Relaxed crystal structures

Sr2CrNpO6 (I4/m), relaxed in r2SCAN+U:
{"group": "I4/m", "cell": {"a": 5.674, "c": 8.324}, "sites": [["Sr", "4d", 0, 0.5, 0.25], ["Cr", "2a", 0, 0, 0], ["Np", "2b", 0, 0, 0.5], ["O", "4e", 0, 0, 0.2389], ["O", "8h", 0.1917, 0.2951, 0]]}

Ba2CaCrO6 (Fm-3m), relaxed in r2SCAN+U:
{"group": "Fm-3m", "cell": {"a": 8.208}, "sites": [["Ba", "8c", 0.25, 0.25, 0.25], ["Cr", "4a", 0, 0, 0], ["Ca", "4b", 0.5, 0.5, 0.5], ["O", "24e", 0.2233, 0, 0]]}

CuCrVO7 (P1), relaxed in r2SCAN+U:
{"group": "P1", "cell": {"a": 5.56, "b": 5.363, "c": 4.836, "alpha": 103.9, "beta": 106.4, "gamma": 92.48}, "sites": [["Cu", "1a", 0.66, 0.34, 0], ["Cr", "1a", 0.1876, 0.1673, 0.4207], ["V", "1a", 0.8231, 0.7937, 0.5961], ["O", "1a", 0.11, 0.8945, 0.5114], ["O", "1a", 0.3646, 0.3815, 0.7302], ["O", "1a", 0.6099, 0.6246, 0.2587], ["O", "1a", 0.9274, 0.2982, 0.2982], ["O", "1a", 0.697, 0.0674, 0.7206], ["O", "1a", 0.3284, 0.0969, 0.1775], ["O", "1a", 0.8946, 0.6276, 0.8388]]}

TlCrVO7 (P1), relaxed in r2SCAN+U:
{"group": "P1", "cell": {"a": 5.741, "b": 5.638, "c": 5.101, "alpha": 100.17, "beta": 96.94, "gamma": 97.09}, "sites": [["Tl", "1a", 0.66, 0.34, 0], ["Cr", "1a", 0.21, 0.1676, 0.4168], ["V", "1a", 0.8159, 0.7813, 0.5826], ["O", "1a", 0.0992, 0.8943, 0.4915], ["O", "1a", 0.3292, 0.3517, 0.6952], ["O", "1a", 0.6309, 0.6455, 0.2953], ["O", "1a", 0.9963, 0.2837, 0.2752], ["O", "1a", 0.697, 0.0179, 0.7332], ["O", "1a", 0.4049, 0.1204, 0.2159], ["O", "1a", 0.8617, 0.585, 0.7842]]}

CuCr2O7 (Cmcm), relaxed in r2SCAN+U:
{"group": "Cmcm", "cell": {"a": 5.388, "b": 9.19, "c": 12.629}, "sites": [["Cu", "4a", 0, 0, 0], ["Cr", "8f", 0, 0.3701, 0.1221], ["O", "4c", 0, 0.2972, 0.25], ["O", "8f", 0, 0.2406, 0.0394], ["O", "16h", 0.2469, 0.4704, 0.1053]]}

CuCr2O7 (C2/c), relaxed in r2SCAN+U:
{"group": "C2/c", "cell": {"a": 9.313, "b": 5.327, "c": 13.72, "beta": 113.6}, "sites": [["Cu", "4a", 0, 0, 0], ["Cr", "8f", 0.8869, 0.5535, 0.1227], ["O", "4e", 0, 0.4403, 0.25], ["O", "8f", 0.9014, 0.363, 0.0385], ["O", "8f", 0.9489, 0.8295, 0.1053], ["O", "8f", 0.7038, 0.5759, 0.1067]]}
